Relaxed crystal structures

LaFeO4 (I41/amd), relaxed in r2SCAN+U:
{"group": "I4_1/amd", "origin": 2, "cell": {"a": 7.382, "c": 6.619}, "sites": [["La", "4a", 0, 0.75, 0.125], ["Fe", "4b", 0, 0.25, 0.375], ["O", "16h", 0, 0.4208, 0.1995]]}

LaFeO4 (Cmc21), relaxed in r2SCAN+U:
{"group": "Cmc2_1", "cell": {"a": 3.913, "b": 13.539, "c": 5.394}, "sites": [["La", "4a", 0.5, 0.3547, 0.5], ["Fe", "4a", 0, 0.41, 0.0341], ["O", "4a", 0, 0.3337, 0.7728], ["O", "4a", 0, 0.3031, 0.2357], ["O", "4a", 0, 0.4725, 0.3629], ["O", "4a", 0.5, 0.4195, 1.0453]]}

La2FeO5 (Cmc21), relaxed in r2SCAN+U:
{"group": "Cmc2_1", "cell": {"a": 3.867, "b": 18.814, "c": 5.572}, "sites": [["La", "4a", 0.5, 0.2884, 0.2166], ["La", "4a", 0.5, 0.4121, 0.73], ["Fe", "4a", 0, 0.4304, 0.2527], ["O", "4a", 0, 0.4887, 0.5491], ["O", "4a", 0, 0.3538, 0.4693], ["O", "4a", 0, 0.3668, 0.9907], ["O", "4a", 0.5, 0.4301, 0.2582], ["O", "4a", 0.5, 0.2815, 0.7534]]}

Fe5O8 (F-43m), relaxed in r2SCAN+U:
{"group": "F-43m", "cell": {"a": 8.372}, "sites": [["Fe", "4a", 0, 0, 0], ["Fe", "16e", 0.6212, 0.6212, 0.6212], ["O", "16e", 0.8678, 0.8678, 0.8678], ["O", "16e", 0.3878, 0.3878, 0.3878]]}
